Relaxed structures from a DFT study of the aqueous oxidation of the Si-Si bond of Si(OH)F2-SiH3 (a cluster model of silicon) by peracetic acid; 3 further explicit waters, multistep oxidation

They can include metastable forms and fragments. Learned potentials proposed many of the starting structures.

The reactants' complex (2 C, 2 F, 14 H, 7 O and 2 Si atoms, singlet), relaxed in B3LYP-D4 in a continuum of water:
27
pbc="F F F"
O 1.323 -1.297 -0.393
Si 0.325 -2.129 -1.368
F -0.913 -2.717 -0.511
F 1.157 -3.472 -1.715
Si -0.395 -1.064 -3.318
O -1.368 0.069 -0.571
O -1.306 1.496 -0.6
C -0.084 1.992 -0.323
C -0.084 3.486 -0.403
O 0.88 1.302 -0.047
O -1.956 -0.433 1.877
O 1.881 -2.03 2.246
O 0.336 0.006 3.228
H -1.133 -0.246 2.407
H -0.021 0.367 -3.243
H -1.863 -1.212 -3.451
H 0.273 -1.688 -4.489
H -1.637 -0.12 0.402
H -1.08 3.888 -0.621
H 0.624 3.784 -1.192
H 0.285 3.882 0.555
H 1.103 -0.338 -0.233
H -2.639 0.152 2.239
H 2.832 -1.957 2.419
H 1.781 -1.848 1.286
H 0.948 -0.706 2.911
H 0.73 0.833 2.908

The products' complex (2 C, 2 F, 14 H, 7 O and 2 Si atoms, singlet), relaxed in B3LYP-D4 in a continuum of water:
27
pbc="F F F"
O -0.809 1.959 -0.134
Si -1.442 1.156 1.098
F -2.513 2.088 1.835
F -0.33 0.862 2.21
Si -2.394 -1.683 0.016
O -2.19 -0.192 0.703
O 0.815 -1.223 -0.047
C 1.694 -0.935 0.891
C 1.574 -1.785 2.121
O 2.547 -0.056 0.756
O -1.247 1.149 -2.777
O 1.146 -0.11 -2.368
O 1.727 2.297 -0.404
H 0.194 2.126 -0.221
H -1.735 -2.705 0.856
H -3.853 -1.932 -0.03
H -1.842 -1.683 -1.355
H -1.254 1.491 -1.857
H 2.069 -1.301 2.971
H 0.52 -1.991 2.347
H 2.069 -2.75 1.919
H -1.976 0.511 -2.813
H 2.114 1.467 -0.036
H 0.282 0.321 -2.594
H 1.779 0.623 -2.315
H 2.075 3.013 0.15
H 0.98 -0.717 -0.919

An intermediate (2 C, 2 F, 14 H, 7 O and 2 Si atoms, singlet), relaxed in B3LYP-D4 in a continuum of water:
27
pbc="F F F"
O 1.897 0.73 -0.88
Si 0.748 0.181 -1.988
F 1.819 0.365 -3.307
F -0.19 1.417 -2.533
Si 0.419 -2.07 -2.627
O -0.422 -0.193 -0.672
O -0.677 0.943 0.213
C -1.883 0.92 0.796
C -2.877 -0.111 0.38
O -2.06 1.777 1.654
O 0.48 2.246 2.836
O 0.395 -1.65 1.557
O 1.896 0.43 1.686
H 0.816 3.142 2.673
H -0.154 -2.1 -4.001
H -0.468 -2.877 -1.749
H 1.742 -2.752 -2.683
H 0.867 -2.484 1.404
H -2.498 -1.109 0.647
H -3.827 0.079 0.89
H -3.007 -0.094 -0.712
H 2.741 1.011 -1.266
H -0.419 2.227 2.437
H 1.349 -0.435 1.751
H 0.039 -1.383 0.68
H 1.93 0.617 0.684
H 1.343 1.175 2.129
